Relaxed surfaces of Ag3Ge3SnSiP6 (Fmm2)

Miller indices refer to the conventional cell with roughly a = 14.7 Å, b = 14.6 Å, c = 10.4 Å. A slab's termination, or an adsorbate's site, needn't be the most stable one. Unless it was free, the lattice is the bulk crystal's, which may come from another functional.

A (100) slab (12 Ag, 12 Ge, 24 P, 4 Si and 4 Sn atoms), relaxed in r2SCAN+rVV10 with the first 23 atoms held:
56
Lattice="8.9565 0 0 -2.9072 8.4716 0 0 0 27.5954" pbc="T T F"
Ge 7.48 1.063 11.206
P 0.842 1.179 11.152
Ge -1.422 7.42 11.206
P 6.69 3.25 11.274
P 0.902 7.383 11.274
Ag 4.179 3.419 11.634
Ag 1.877 5.062 11.634
Sn 4.23 0.767 13.076
Ag 1.833 2.567 13.076
Sn -0.648 4.25 13.076
Ag 4.197 5.877 13.076
P 6.715 6.312 13.076
P 3.791 8.4 13.076
Ag 4.179 3.419 14.519
Ag 1.877 5.062 14.519
Ge 7.48 1.063 14.947
P 6.69 3.25 14.879
Ge -1.422 7.42 14.947
P 0.902 7.383 14.879
P 0.842 1.179 15
Ge 4.307 6.031 16.16
P 3.634 2.101 16.657
P 0.807 4.119 16.657
P 6.928 3.386 7.356
P 0.954 7.652 7.356
P 3.842 5.38 7.501
Ge 4.641 3.215 7.649
Ge 1.535 5.433 7.649
Ag 7.986 1.217 7.841
Ag -1.441 7.948 7.841
Ge 1.357 1.9 8.921
Si 7.462 4.191 9.353
P 6.593 6.283 9.392
P 3.803 8.275 9.392
Si 1.542 8.418 9.353
P 3.716 2.111 9.483
P 0.79 4.2 9.483
Ge 4.222 5.912 9.893
Si 7.503 4.216 16.736
Si 1.552 8.465 16.736
P 6.672 6.33 16.806
P 3.821 8.366 16.806
Ge 1.302 1.823 17.262
P 3.803 5.326 18.446
Ge 4.491 3.105 18.623
P 6.817 3.268 18.638
Ge 1.479 5.256 18.623
P 0.878 7.509 18.638
Ag 7.987 1.071 18.801
Ag -1.579 7.903 18.801
Ag 4.977 6.97 19.94
Ag 1.522 2.132 20.034
Sn 5.523 0.132 20.314
Sn -1.668 5.267 20.314
P 3.992 2.187 20.645
P 0.772 4.486 20.645

A (110) slab (12 Ag, 12 Ge, 24 P, 4 Si and 4 Sn atoms), relaxed in r2SCAN+rVV10:
56
Lattice="10.3294 0 0 0 10.4097 0 0 0 25.8543" pbc="T T F"
Sn 8.497 1.966 7.544
Ge 4.663 0.445 7.639
Ge 1.818 8.42 7.912
Ag 0.024 10.329 8.003
P 1.544 1.605 8.858
P 8.7 8.774 8.861
P 6.36 1.325 8.969
P 9.072 3.983 8.996
P 3.897 9.003 8.956
P 1.288 6.51 9.08
Si 0.019 2.638 10.196
Si 10.206 7.795 10.239
Ge 2.498 0.005 10.27
Ge 7.733 10.338 10.285
Ag 3.067 5.36 10.535
Ag 5.066 7.322 10.533
Ag 5.357 3.041 10.616
Ag 7.351 4.935 10.598
P 3.87 1.308 11.638
P 9.079 1.339 11.619
P 1.349 3.855 11.573
P 1.132 9.092 11.642
P 8.892 6.583 11.665
P 6.516 8.975 11.737
Ag 5.198 5.218 12.423
Ge 7.42 2.894 12.487
Sn 2.947 7.41 12.474
Ge 10.291 5.177 12.863
Ge 5.182 10.382 12.991
Ag 10.275 0.014 13.431
Sn 2.196 2.205 13.38
Ge 8.053 8.099 13.367
P 8.957 3.77 14.117
P 6.58 1.378 14.189
P 4.011 3.887 14.212
P 1.273 6.512 14.216
P 6.394 6.544 14.235
P 3.795 9.06 14.281
Ag 10.116 8.246 15.239
Ag 2.077 0.155 15.319
Ag 0.077 2.117 15.321
Ag 8.122 10.139 15.257
Si 5.267 2.59 15.615
Ge 7.74 5.133 15.569
Ge 2.645 5.21 15.585
Si 5.125 7.843 15.658
P 3.856 1.305 16.774
P 1.247 3.798 16.899
P 9.113 6.529 16.885
P 6.401 9.187 16.859
P 6.773 3.569 16.993
P 3.6 6.81 16.996
Ge 3.325 3.215 17.942
Ag 5.12 5.124 17.851
Ge 0.481 5.65 18.215
Sn 6.976 7.17 18.311

A (100) slab (12 Ag, 12 Ge, 24 P, 4 Si and 4 Sn atoms), relaxed in r2SCAN+rVV10 with the first 23 atoms held:
56
Lattice="8.9565 0 0 -2.9072 8.4716 0 0 0 29.0378" pbc="T T F"
Ag 4.179 3.419 11.634
Ag 1.877 5.062 11.634
Sn 4.23 0.767 13.076
Ag 1.833 2.567 13.076
Sn -0.648 4.25 13.076
Ag 4.197 5.877 13.076
P 6.715 6.312 13.076
P 3.791 8.4 13.076
Ag 4.179 3.419 14.519
Ag 1.877 5.062 14.519
Ge 7.48 1.063 14.947
P 6.69 3.25 14.879
Ge -1.422 7.42 14.947
P 0.902 7.383 14.879
P 0.842 1.179 15
Ge 4.307 6.031 16.16
P 3.634 2.101 16.657
P 0.807 4.119 16.657
Si 7.496 4.226 16.736
Si 1.564 8.462 16.736
P 6.659 6.336 16.814
P 3.832 8.355 16.814
Ge 1.282 1.795 17.311
P 1.023 7.639 7.336
P 3.796 5.408 7.548
Ge 1.464 5.376 7.622
P 6.832 2.981 7.658
Ag -1.344 7.843 7.838
Ge 4.679 3.383 8.112
Ge 1.218 1.82 8.885
Si 1.565 8.431 9.345
P 3.83 8.437 9.253
Si 7.441 4.179 9.403
P 6.584 6.29 9.395
P 3.551 2.046 9.544
P 0.761 4.164 9.493
Ge 4.2 6.077 9.9
Ge 7.444 1.055 11.183
P 0.806 1.187 11.185
Ge -1.44 7.425 11.206
P 6.699 3.251 11.325
P 0.888 7.398 11.256
P 3.8 5.324 18.467
Ge 4.523 3.082 18.62
P 6.849 3.245 18.617
Ge 1.446 5.278 18.62
P 0.842 7.53 18.614
Ag 7.905 1.005 18.734
Ag -1.618 7.805 18.733
Ag 4.942 6.924 20.039
Sn 7.102 5.063 20.487
Sn 2.478 8.36 20.486
P 4.347 2.243 20.763
Ag 2.011 2.822 20.758
P 0.71 4.846 20.765
Ag 0.418 0.585 20.976

A (111) slab (12 Ag, 12 Ge, 24 P, 4 Si and 4 Sn atoms), relaxed in r2SCAN+rVV10 with the first 22 atoms held:
56
Lattice="8.9565 0 0 -3.0247 8.4563 0 0 0 27.689" pbc="T T F"
P 0.842 4.079 10.977
Sn 4.23 5.95 11.584
Si 7.496 1.051 12.745
P 0.807 1.172 12.692
P 6.69 3.147 12.83
Ge -1.477 7.421 12.777
P 0.842 7.409 12.905
Ag 1.833 5.049 13.142
Ag 4.179 3.374 13.157
P 3.634 8.382 14.532
Ge 4.307 0.644 14.595
Ag 1.877 2.55 14.579
Sn -0.648 4.206 14.599
Ag 4.179 5.87 14.602
P 6.69 6.267 14.636
Ag 4.197 3.391 16.007
Ag 1.877 5.047 16.024
P 0.807 7.371 16.279
Ge 7.534 0.999 16.405
P 0.902 1.077 16.407
P 6.715 3.173 16.383
Si -1.461 7.385 16.411
P 3.937 2.163 7.056
P 0.508 4.411 7.064
Sn 5.591 0.175 7.36
Ge -1.71 5.141 7.504
Ag 1.465 2.113 7.631
Ag 5.01 6.884 7.755
Ag 8.006 1.055 8.83
Ag -1.61 7.869 8.847
P 6.698 3.235 8.916
Si 4.433 3.084 8.977
Ge 1.418 5.212 8.993
P 0.836 7.463 8.972
P 3.741 5.224 9.092
Ge 1.312 1.793 10.409
Ge 4.505 0.03 10.944
P 3.644 2.187 10.939
Ge -1.466 4.157 10.902
P -2.241 6.355 10.868
P 3.804 8.451 10.893
Ge 4.26 5.909 17.652
P 3.888 2.191 18.242
P 0.833 4.21 18.232
P 6.589 6.317 18.171
P 3.838 8.205 18.217
Ge 1.529 8.43 18.266
Ge 7.442 4.16 18.397
Sn 1.426 1.744 18.916
Si 1.775 5.583 19.666
Ag 7.765 1.227 19.914
Ag -1.33 7.58 19.936
P 3.921 5.305 19.992
Ge 4.508 3 20.422
P 1.053 7.517 20.379
P 6.866 3.404 20.463

A (311) slab (18 Ag, 18 Ge, 36 P, 6 Si and 6 Sn atoms), relaxed in r2SCAN+rVV10 with the first 28 atoms held:
84
Lattice="8.9565 0 0 -0.1175 14.6644 0 0 0 26.61" pbc="T T F"
P 6.739 1.888 11.428
Si 4.471 1.835 11.549
P 6.716 12.837 11.516
Ge 4.392 12.839 11.594
Ag 4.785 5.887 11.774
Ag 4.74 8.769 11.779
Ge 1.164 14.648 11.952
Ge 1.485 3.63 12.58
P 3.809 3.697 12.62
Sn 2.259 7.311 12.619
Ge 1.431 11.006 12.649
P 3.634 0.045 12.671
P 3.749 10.932 12.753
Ag 7.104 5.901 13.431
Ag 7.086 8.751 13.454
P 0.842 1.671 13.647
Ge 7.48 1.798 13.635
P 0.666 5.524 13.648
P 0.641 9.078 13.681
Si 7.378 12.829 13.664
P 0.69 12.961 13.678
Ag 4.785 7.327 14.274
P 6.541 10.961 14.649
P 6.698 3.714 14.69
P 6.573 14.602 14.785
Sn 4.23 2.988 15.108
Ge 4.189 11.552 15.063
Ag 4.061 14.635 15.182
Ge 7.277 5.489 6.941
P 0.662 6.153 7.349
P 0.574 8.396 7.359
Ge 3.944 7.293 7.814
Ge 4.238 10.892 7.937
Ge 4.312 3.707 8.004
Si 7.444 8.873 8
Sn 5.096 0.014 8.093
Ag 7.579 1.432 8.189
Ag 7.582 13.245 8.165
P 6.654 10.907 8.327
P 6.271 7.12 8.354
P 6.688 3.726 8.452
P 3.733 12.781 9.35
P 3.767 1.823 9.414
Si 1.402 5.594 9.44
P 3.768 9.07 9.435
Ag 1.304 1.47 9.514
P 3.647 5.535 9.468
Ge 1.475 9.049 9.477
Ag 1.265 13.264 9.499
Ag 8.063 0.007 10.439
P 0.531 3.712 10.399
P 0.597 10.991 10.439
Ge 7.142 4.227 10.729
P 0.645 7.278 10.692
Ag 7.1 7.211 10.829
Sn 7.082 10.31 10.86
P 3.728 9.222 15.711
Ge 1.495 5.442 15.805
P 3.812 5.513 15.786
Si 1.461 9.198 15.761
Ag 1.913 12.952 15.837
Ag 1.814 1.502 15.945
Ge 7.091 7.328 16.174
P 0.501 7.367 16.711
Ge 7.387 3.622 16.944
P 0.776 10.998 16.91
Ge 7.387 11.002 16.856
P 0.781 3.555 17.021
Sn 7.888 14.662 17.091
Ag 4.325 12.958 17.539
Ag 4.303 1.582 17.58
P 6.749 5.657 17.886
P 6.798 9.003 17.859
Si 4.481 5.549 17.983
Ge 4.473 9.193 17.986
Ag 1.963 14.48 18.028
P 6.733 1.855 18.247
P 6.754 12.712 18.237
Ag 1.537 7.229 18.901
P 3.747 3.669 18.967
Ge 1.676 4.63 18.96
Sn 1.531 10.016 19.242
P 3.858 11.079 19.182
P 3.924 7.322 19.284

A (010) slab (12 Ag, 12 Ge, 24 P, 4 Si and 4 Sn atoms), relaxed in r2SCAN+rVV10 with the first 23 atoms held:
56
Lattice="8.9809 0 0 -2.948 8.4833 0 0 0 27.5639" pbc="T T F"
P 0.794 1.117 11.278
Ge 7.452 1.078 11.255
P 6.737 3.294 11.338
Ge -1.428 7.393 11.255
P 0.9 7.444 11.338
Ag 4.189 3.401 11.661
Ag 1.837 5.073 11.661
Ge 4.251 0.657 13.075
Ag 1.848 2.598 13.075
Ge -0.775 4.231 13.075
Ag 4.205 5.912 13.075
P 6.761 6.187 13.075
P 3.625 8.417 13.075
Ag 4.189 3.401 14.489
Ag 1.837 5.073 14.489
P 6.737 3.294 14.811
P 0.9 7.444 14.811
P 0.794 1.117 14.872
Ge 7.452 1.078 14.894
Ge -1.428 7.393 14.894
Sn 4.247 5.971 16.072
P 3.716 2.115 16.631
P 0.778 4.205 16.631
P 3.794 5.335 7.346
P 6.949 3.497 7.355
P 1.022 7.712 7.355
Ge 4.671 3.218 7.617
Ge 1.507 5.469 7.617
Ag 7.825 1.247 7.728
Ag -1.391 7.801 7.728
Sn 1.32 1.856 8.817
Si 7.5 4.226 9.39
P 6.671 6.307 9.399
P 3.768 8.372 9.399
Si 1.53 8.472 9.39
P 3.808 2.144 9.505
P 0.775 4.3 9.505
Sn 4.163 5.854 9.946
Si 4.494 0.02 16.701
Si -1.456 4.252 16.701
P 6.751 6.359 16.802
P 3.79 8.464 16.802
Sn 1.242 1.747 17.339
P 3.745 5.266 18.549
Ge 4.521 3.081 18.632
P 6.847 3.326 18.637
Ge 1.427 5.282 18.632
P 0.894 7.559 18.637
Ag 7.88 1.044 18.903
Ag -1.601 7.786 18.903
Ag 4.936 6.941 19.903
Ge 5.446 0.161 20.114
Ag 1.55 2.18 20.128
Ge -1.635 5.197 20.114
P 4.056 2.028 20.596
P 0.584 4.497 20.596

A (131) slab (18 Ag, 18 Ge, 36 P, 6 Si and 6 Sn atoms), relaxed in r2SCAN+rVV10 with the first 28 atoms held:
84
Lattice="8.9809 0 0 0.0684 14.6647 0 0 0 26.5541" pbc="T T F"
Ag 4.189 0.031 11.417
Sn 4.247 3.048 11.513
Ge 4.32 11.612 11.554
P 6.737 0.098 11.75
P 6.642 10.984 11.913
P 6.733 3.749 11.959
Ag 4.854 7.38 12.348
P 0.778 1.793 12.876
Si 7.514 1.878 12.929
P 0.863 12.904 12.884
Ge 7.521 12.882 12.923
P 0.772 5.676 12.952
P 0.796 9.049 13.021
Ag 7.205 5.929 13.179
Ag 7.221 8.811 13.158
P 3.916 11.004 13.903
P 3.785 14.645 13.914
Ge 1.488 3.712 13.982
P 3.811 3.757 13.982
Ge 2.241 7.352 13.993
Ge 1.589 11 14
Sn 1.23 0.011 14.744
Ag 4.864 5.935 14.805
Ag 4.854 8.785 14.802
Si 4.566 12.862 15.037
Ge 4.537 1.831 15.059
P 6.864 1.916 15.106
P 6.811 12.865 15.138
P 4.023 7.546 7.321
Sn 1.611 10.062 7.339
P 3.716 3.687 7.508
P 3.927 11.115 7.459
Ag 1.629 7.291 7.642
Ge 1.675 4.695 7.662
P 6.79 1.902 8.396
P 6.849 12.914 8.405
Ge 4.5 5.611 8.569
P 6.839 5.607 8.635
P 6.823 9.192 8.632
Si 4.566 9.325 8.612
Ag 1.13 14.509 8.779
Ag 4.313 1.737 9.011
Ag 4.388 12.998 9.064
Ge 7.577 0.08 9.523
P 0.855 3.663 9.682
Ge 7.473 3.66 9.725
P 0.853 11.106 9.654
Ge 7.487 11.125 9.72
P 0.678 7.341 9.867
Sn 7.146 7.407 10.469
Ag 1.965 1.569 10.639
Ag 2.15 13.007 10.738
Si 1.56 5.508 10.846
Ge 1.599 9.246 10.848
P 3.923 9.302 10.842
P 3.803 5.559 10.858
Ge 7.275 4.263 15.734
Ag 7.226 7.332 15.759
P 0.793 7.385 15.834
Sn 7.209 10.347 15.83
P 0.601 3.683 16.16
P 0.716 10.977 16.201
Ag 7.972 0.028 16.283
P 3.866 5.536 17.129
Ge 1.584 5.602 17.067
Si 1.55 9.076 17.102
P 3.77 9.185 17.127
Ag 1.34 1.476 17.19
P 3.884 12.902 17.197
Ag 1.357 13.218 17.185
P 3.873 1.796 17.303
P 6.8 3.788 18.072
P 6.437 7.56 18.246
P 6.752 10.948 18.277
Ge 5.048 14.638 18.399
Ag 7.499 1.433 18.51
Si 7.607 5.808 18.487
Ag 7.417 13.303 18.504
Ge 4.423 3.749 18.63
Ge 4.357 10.998 18.632
Sn 3.972 7.358 19.027
P 0.697 6.262 19.18
P 0.797 8.504 19.187
Ge 7.441 9.138 19.691

A (101) slab (18 Ag, 18 Ge, 36 P, 6 Si and 6 Sn atoms), relaxed in r2SCAN+rVV10 with the first 34 atoms held:
84
Lattice="8.9809 0 0 0 14.5779 0 0 0 27.1249" pbc="T T F"
P 6.668 1.737 11.3
P 6.668 12.841 11.3
Ge 4.468 5.469 11.442
P 6.796 5.552 11.391
P 6.796 9.026 11.391
Ge 4.468 9.108 11.442
Ag 1.779 0 11.995
P 3.648 3.556 12.478
P 3.648 11.022 12.478
P 3.676 7.289 12.648
Sn 1.162 4.292 12.864
Ag 1.12 7.289 12.923
Sn 1.162 10.286 12.864
P 0.726 1.797 13.477
Ge 7.384 1.819 13.515
P 0.726 12.781 13.477
Ge 7.384 12.758 13.515
Ag 7.734 5.875 13.762
Ag 7.734 8.703 13.762
Ge 4.183 0 13.937
Si 4.429 3.644 14.583
P 6.674 3.733 14.631
Ge 5.121 7.289 14.604
P 6.674 10.845 14.631
Si 4.429 10.933 14.583
P 6.505 0 14.659
Ag 1.104 5.875 15.434
Ag 1.104 8.703 15.434
P 3.652 5.552 15.541
P 3.652 9.026 15.541
P 3.78 1.737 15.632
P 3.78 12.841 15.632
Ge 1.452 1.819 15.683
Ge 1.452 12.758 15.683
Ge 8.133 13.485 7.886
P 6.69 2.806 8.203
P 6.783 11.496 8.211
P 6.474 0.549 8.499
Sn 4.12 2.891 8.6
Ag 5.012 7.336 8.571
Sn 4.235 11.813 8.687
Ge 1.275 5.495 8.832
Ge 1.287 9.156 8.834
Ag 4.006 0.02 8.97
P 3.676 5.367 9.237
P 3.696 9.318 9.234
Ag 1.624 13.15 9.621
Ag 1.774 1.557 9.76
Ge 7.335 7.298 9.76
Si 7.426 3.596 10.274
P 0.682 3.704 10.34
P 0.704 7.317 10.313
Si 7.456 10.957 10.297
Ge 8.072 0.023 10.41
P 0.713 10.925 10.367
Ag 4.158 13.178 11.409
Ag 4.182 1.387 11.461
Ag 7.612 7.342 16.227
P 0.569 3.689 16.62
P 0.663 10.887 16.757
P 0.682 0.009 16.904
Ag 7.031 14.518 17.047
Sn 7.083 2.964 17.092
Sn 7.115 11.491 17.075
P 6.99 5.43 17.798
Ge 4.267 9.176 17.83
Ge 4.388 5.467 17.891
P 6.607 9.014 17.863
Ag 4.773 13.114 18.02
Ge 1.033 7.362 18.14
Ag 4.331 1.42 18.151
Si 1.251 3.692 18.766
P 3.354 7.305 18.913
Si 1.543 11.121 18.877
Ge 1.966 0.148 18.953
P 3.749 11.067 19.002
P 3.503 3.686 19.05
Ag 7.508 1.316 19.335
P 8.775 5.574 19.306
Ag 7.551 12.956 19.388
P 0.6 9.194 19.676
Ge 7.427 10.039 19.841
P 0.775 1.916 20.064
P 0.93 12.891 20.116

A (011) slab (18 Ag, 18 Ge, 36 P, 6 Si and 6 Sn atoms), relaxed in r2SCAN+rVV10 with the first 28 atoms held:
84
Lattice="8.9565 0 0 0 14.6378 0 0 0 26.528" pbc="T T F"
P 6.716 5.516 11.436
P 6.716 9.121 11.436
P 6.573 1.802 11.539
Ge 4.392 5.448 11.473
Ge 4.392 9.19 11.473
P 6.573 12.835 11.539
Ag 4.061 1.442 11.708
Ag 4.061 13.195 11.708
P 0.69 3.581 12.408
P 0.69 11.057 12.408
Sn 8.191 0 12.539
Si 7.378 3.659 12.515
P 0.648 7.319 12.454
Si 7.378 10.978 12.515
Sn 7.138 7.319 13.292
Ag 1.76 1.442 13.351
Ag 1.76 13.195 13.351
Ge 1.431 5.448 13.588
Ge 1.431 9.19 13.588
P 3.749 5.395 13.704
P 3.749 9.243 13.704
Ag 4.079 0 14.166
Ge 4.189 3.084 14.32
Ge 4.189 11.554 14.32
P 6.598 0 14.601
P 6.541 3.738 14.626
P 6.541 10.9 14.626
Ag 4.74 7.319 15.092
P 3.797 9.202 6.941
P 3.807 5.427 6.952
Ge 1.278 13.082 7.094
P 3.789 1.827 7.191
P 3.668 12.786 7.228
Ge 1.708 1 7.672
Ag 1.591 5.828 7.909
Ag 1.607 8.853 7.999
P 6.647 3.743 8.12
Sn 5.133 7.328 8.106
Si 4.389 10.896 8.239
P 6.632 10.885 8.172
P 6.738 14.634 8.154
Si 4.413 3.747 8.263
Sn 4.301 14.547 8.93
Ag 7.685 5.857 9.034
Ag 7.747 8.808 9.065
Ge 7.323 1.914 9.315
Ge 7.37 12.721 9.335
P 0.726 12.77 9.427
P 0.683 1.973 9.477
Ge 1.204 4.214 10.085
Ag 1 7.264 10.1
Ge 1.174 10.523 10.069
P 3.648 7.316 10.294
P 3.527 3.595 10.386
P 3.518 11.031 10.381
Ag 1.676 0.003 10.878
P 0.706 5.621 15.724
P 0.798 12.839 15.698
Ge 7.432 12.76 15.719
P 0.752 1.861 15.762
Ge 7.374 1.882 15.775
Ag 7.171 5.872 15.761
Ag 7.183 8.772 15.817
P 0.706 9.084 15.789
P 3.659 3.663 16.675
P 3.611 10.844 16.684
P 3.699 0.107 16.812
Si 1.383 3.777 16.776
Si 1.318 10.959 16.852
Sn 2.127 7.303 17.157
Ag 4.82 5.808 17.399
Ag 4.846 8.734 17.439
Ge 4.539 12.772 17.464
Sn 1.192 14.623 17.586
P 6.621 2.108 17.969
P 6.749 12.399 17.96
Ag 7.256 7.29 18.218
Ge 4.251 1.969 18.271
Ge 7.164 4.464 18.258
Ge 7.379 9.994 18.442
Ag 7.544 14.605 18.65
P 0.473 4.38 18.805
P 0.631 10.535 18.88
P 0.604 6.582 19.103

A (021) slab (24 Ag, 24 Ge, 48 P, 8 Si and 8 Sn atoms), relaxed in r2SCAN+rVV10 with the first 56 atoms held:
112
Lattice="14.6378 0 0 7.3189 12.7079 0 0 0 25.0255" pbc="T T F"
P 3.581 2.212 10.185
P 7.319 2.236 10.242
P 11.057 2.212 10.185
P 5.516 5.299 10.245
P 9.121 5.299 10.245
P 7.319 8.619 10.284
P 11.057 8.664 10.326
P 18.219 8.664 10.326
P 12.835 5.4 10.39
P 16.44 5.4 10.39
P 12.714 11.604 10.388
P 16.562 11.604 10.388
Ag 1.442 0.889 10.718
Ag 13.195 0.889 10.718
Ag 7.319 11.139 10.713
Sn 14.638 3.541 10.794
Ge 10.403 10.984 10.822
Ge 18.873 10.984 10.822
Si 3.659 4.315 11.042
Si 10.978 4.315 11.042
Ge 5.448 1.121 11.051
Ge 9.19 1.121 11.051
Ge 5.448 7.478 11.055
Ge 9.19 7.478 11.055
Ag 13.195 7.711 11.387
Ag 16.08 7.711 11.387
Ag 14.638 10.207 11.366
Sn 7.319 4.283 11.855
P 1.802 1.035 13.231
P 12.835 1.035 13.231
P 7.319 10.68 13.228
P 11.057 10.657 13.171
P 18.219 10.657 13.171
P 3.738 4.401 13.311
P 10.9 4.401 13.311
P 14.638 4.356 13.269
P 5.516 1.137 13.376
P 9.121 1.137 13.376
P 5.395 7.34 13.373
P 9.243 7.34 13.373
Ag 14.638 6.875 13.699
Ag 13.195 9.333 13.704
Ag 16.08 9.333 13.704
Ge 11.554 6.72 13.807
Ge 17.722 6.72 13.807
Sn 14.638 11.985 13.78
Si 3.659 0.051 14.027
Si 10.978 0.051 14.027
Ge 1.871 3.214 14.041
Ge 12.767 3.214 14.041
Ge 9.19 9.565 14.036
Ge 20.086 9.565 14.036
Ag 5.876 3.448 14.372
Ag 8.761 3.448 14.372
Ag 7.319 5.943 14.351
Sn 14.638 0.02 14.84
P 14.638 12.587 6.833
P 12.983 3.279 6.973
P 16.293 3.279 6.973
P 10.968 6.551 7.035
P 18.307 6.551 7.035
P 10.823 12.592 7.011
P 18.452 12.592 7.011
P 9.253 9.76 7.088
P 20.022 9.76 7.088
P 14.638 6.463 7.249
P 12.799 9.549 7.233
P 16.477 9.549 7.233
Sn 7.319 8.23 7.714
Ge 3.188 1.928 7.907
Ge 11.45 1.928 7.907
Ag 7.319 1.972 7.913
Ag 5.879 5.881 7.875
Ag 8.759 5.881 7.875
Ge 12.723 5.386 8.042
Ge 16.552 5.386 8.042
Si 10.942 8.581 8.023
Si 18.334 8.581 8.023
Ge 12.786 11.727 8.012
Ge 16.49 11.727 8.012
Ag 14.638 1.82 8.34
Ag 8.779 11.875 8.38
Ag 20.496 11.875 8.38
Sn 14.638 8.56 8.717
P 3.631 6.306 16.187
P 11.007 6.306 16.187
P 14.638 6.305 16.182
P 3.794 0.237 16.276
P 10.844 0.237 16.276
P 12.841 9.607 16.324
P 16.435 9.607 16.324
P 14.638 12.683 16.279
P 2.095 3.227 16.383
P 12.542 3.227 16.383
P 5.603 9.401 16.422
P 9.034 9.401 16.422
Si 11.034 8.476 16.526
Si 18.242 8.476 16.526
Ag 7.319 2.488 16.55
Ag 5.875 5.151 16.554
Ag 8.763 5.151 16.554
Ge 4.377 2.541 16.677
Ge 10.261 2.541 16.677
Ag 14.638 2.004 16.792
Ag 8.999 11.837 16.824
Ag 20.277 11.837 16.824
Sn 7.319 7.597 17.329
Ge 12.833 5.368 17.438
Ge 16.443 5.368 17.438
Ge 12.815 11.749 17.469
Ge 16.46 11.749 17.469
Sn 14.638 8.319 17.837

A (021) slab (24 Ag, 24 Ge, 48 P, 8 Si and 8 Sn atoms), relaxed in r2SCAN+rVV10 with the first 56 atoms held:
112
Lattice="14.6378 0 0 7.3189 12.7079 0 0 0 25.0255" pbc="T T F"
P 3.581 2.212 10.185
P 7.319 2.236 10.242
P 11.057 2.212 10.185
P 5.516 5.299 10.245
P 9.121 5.299 10.245
P 7.319 8.619 10.284
P 11.057 8.664 10.326
P 18.219 8.664 10.326
P 12.835 5.4 10.39
P 16.44 5.4 10.39
P 12.714 11.604 10.388
P 16.562 11.604 10.388
Ag 1.442 0.889 10.718
Ag 13.195 0.889 10.718
Ag 7.319 11.139 10.713
Sn 14.638 3.541 10.794
Ge 10.403 10.984 10.822
Ge 18.873 10.984 10.822
Si 3.659 4.315 11.042
Si 10.978 4.315 11.042
Ge 5.448 1.121 11.051
Ge 9.19 1.121 11.051
Ge 5.448 7.478 11.055
Ge 9.19 7.478 11.055
Ag 13.195 7.711 11.387
Ag 16.08 7.711 11.387
Ag 14.638 10.207 11.366
Sn 7.319 4.283 11.855
P 1.802 1.035 13.231
P 12.835 1.035 13.231
P 7.319 10.68 13.228
P 11.057 10.657 13.171
P 18.219 10.657 13.171
P 3.738 4.401 13.311
P 10.9 4.401 13.311
P 14.638 4.356 13.269
P 5.516 1.137 13.376
P 9.121 1.137 13.376
P 5.395 7.34 13.373
P 9.243 7.34 13.373
Ag 14.638 6.875 13.699
Ag 13.195 9.333 13.704
Ag 16.08 9.333 13.704
Ge 11.554 6.72 13.807
Ge 17.722 6.72 13.807
Sn 14.638 11.985 13.78
Si 3.659 0.051 14.027
Si 10.978 0.051 14.027
Ge 1.871 3.214 14.041
Ge 12.767 3.214 14.041
Ge 9.19 9.565 14.036
Ge 20.086 9.565 14.036
Ag 5.876 3.448 14.372
Ag 8.761 3.448 14.372
Ag 7.319 5.943 14.351
Sn 14.638 0.02 14.84
P 14.638 12.588 6.836
P 12.979 3.279 6.971
P 16.297 3.279 6.971
P 10.964 6.545 7.048
P 18.311 6.545 7.048
P 10.833 12.603 7.006
P 18.442 12.603 7.006
P 9.253 9.751 7.092
P 20.023 9.751 7.092
P 14.638 6.461 7.243
P 12.797 9.549 7.229
P 16.478 9.549 7.229
Sn 7.319 8.227 7.714
Ge 3.195 1.932 7.906
Ge 11.442 1.932 7.906
Ag 7.319 1.976 7.912
Ag 5.888 5.874 7.875
Ag 8.75 5.874 7.875
Ge 12.726 5.381 8.04
Ge 16.549 5.381 8.04
Si 10.942 8.58 8.023
Si 18.334 8.58 8.023
Ge 12.785 11.727 8.011
Ge 16.491 11.727 8.011
Ag 14.638 1.828 8.344
Ag 8.794 11.872 8.389
Ag 20.481 11.872 8.389
Sn 14.638 8.559 8.715
P 11.005 6.311 16.187
P 14.638 6.314 16.181
P 18.27 6.311 16.187
P 3.793 0.237 16.278
P 10.845 0.237 16.278
P 12.841 9.609 16.314
P 16.435 9.609 16.314
P 14.638 12.681 16.28
P 2.091 3.23 16.382
P 12.547 3.23 16.382
P 5.603 9.405 16.419
P 9.035 9.405 16.419
Ag 7.319 2.479 16.548
Si 11.035 8.477 16.541
Si 18.241 8.477 16.541
Ag 5.856 5.115 16.552
Ag 8.782 5.115 16.552
Ge 4.359 2.537 16.714
Ge 10.279 2.537 16.714
Ag 14.638 2.002 16.794
Ag 8.995 11.843 16.825
Ag 20.281 11.843 16.825
Sn 7.319 7.565 17.236
Ge 12.834 5.372 17.432
Ge 16.442 5.372 17.432
Ge 12.814 11.746 17.467
Ge 16.461 11.746 17.467
Sn 14.638 8.331 17.836
